Relaxed crystal structures

NaTaWO6 (R3), relaxed in r2SCAN:
{"group": "R3", "cell": {"a": 5.422, "c": 13.429}, "sites": [["Na", "3a", 0, 0, 0.27], ["Ta", "3a", 0, 0, 0.015], ["W", "3a", 0, 0, 0.5136], ["O", "9b", 0.5555, 0.9953, 0.2511], ["O", "9b", 0.4578, 0.0089, 0.7534]]}

NaVWO6 (R3), no spin, relaxed in r2SCAN:
{"group": "R3", "cell": {"a": 5.288, "c": 13.322}, "sites": [["Na", "3a", 0, 0, 0.272], ["V", "3a", 0, 0, 0.0235], ["W", "3a", 0, 0, 0.5189], ["O", "9b", 0.5594, 1.0027, 0.2492], ["O", "9b", 0.4501, 0.9954, 0.7478]]}

NaWSbO6 (R3), relaxed in r2SCAN:
{"group": "R3", "cell": {"a": 5.358, "c": 13.269}, "sites": [["Na", "3a", 0, 0, 0.272], ["Sb", "3a", 0, 0, 0.0228], ["W", "3a", 0, 0, 0.5227], ["O", "9b", 0.5652, 0.9942, 0.2727], ["O", "9b", 0.4421, 0.0048, 0.7752]]}

ZnTiWO6 (R3), relaxed in r2SCAN:
{"group": "R3", "cell": {"a": 5.134, "c": 13.595}, "sites": [["Zn", "3a", 0, 0, 0.295], ["Ti", "3a", 0, 0, 0.0175], ["W", "3a", 0, 0, 0.5123], ["O", "9b", 0.6251, 0.9909, 0.2487], ["O", "9b", 0.4189, 0.0124, 0.7484]]}

NaNbWO6 (R3), no spin, relaxed in r2SCAN:
{"group": "R3", "cell": {"a": 5.417, "c": 13.553}, "sites": [["Na", "3a", 0, 0, 0.272], ["W", "3a", 0, 0, 0.0145], ["Nb", "3a", 0, 0, 0.5175], ["O", "9b", 0.5657, 0.0075, 0.2512], ["O", "9b", 0.4487, 0.9971, 0.7475]]}

MgWO4 (C2), relaxed in r2SCAN:
{"group": "C2", "cell": {"a": 12.508, "b": 3.852, "c": 6.641, "beta": 107.36}, "sites": [["Mg", "4c", 0.1984, 0, 0.3117], ["W", "4c", 0.1055, 0.0293, 0.7209], ["O", "4c", 0.1415, 0.0009, 0.995], ["O", "4c", 0.2445, -0.0018, 0.6512], ["O", "4c", 0.0486, -0.0005, 0.363], ["O", "4c", 0.3837, 1.004, 0.3046]]}

ZnWO4 (C2/m), no spin, relaxed in r2SCAN:
{"group": "C2/m", "cell": {"a": 12.833, "b": 3.77, "c": 6.672, "beta": 107.68}, "sites": [["Zn", "4i", 0.1922, 0, 0.3108], ["W", "4i", 0.103, 0, 0.7228], ["O", "4i", 0.0479, 0, 0.3638], ["O", "4i", 0.1382, 0, 0.9965], ["O", "4i", 0.2418, 0, 0.6558], ["O", "4i", 0.3892, 0, 0.3082]]}

MgWO4 (P-1), relaxed in r2SCAN:
{"group": "P-1", "cell": {"a": 6.524, "b": 3.874, "c": 6.624, "alpha": 89.99, "beta": 106.61, "gamma": 106.89}, "sites": [["Mg", "2i", 0.3969, 0.1943, 0.3109], ["W", "2i", 0.2108, 0.1487, 0.7193], ["O", "2i", 0.2835, 0.1482, 0.994], ["O", "2i", 0.489, 0.2455, 0.6512], ["O", "2i", 0.0978, 0.0509, 0.3637], ["O", "2i", 0.7683, 0.3739, 0.3051]]}

NaNbWO6 (Cm), no spin, relaxed in r2SCAN:
{"group": "Cm", "cell": {"a": 9.819, "b": 3.767, "c": 7.278, "beta": 114.04}, "sites": [["Na", "2a", 0, 0, 0], ["Nb", "2a", 0.1876, 0, 0.6473], ["W", "2a", 0.8282, 0, 0.3802], ["O", "2a", 0.0129, 0, 0.6827], ["O", "2a", 0.3153, 0, 0.4414], ["O", "2a", 0.3298, 0, 0.8898], ["O", "2a", 0.6778, 0, 0.1485], ["O", "2a", 0.7051, 0, 0.5639], ["O", "2a", 0.9814, 0, 0.3133]]}
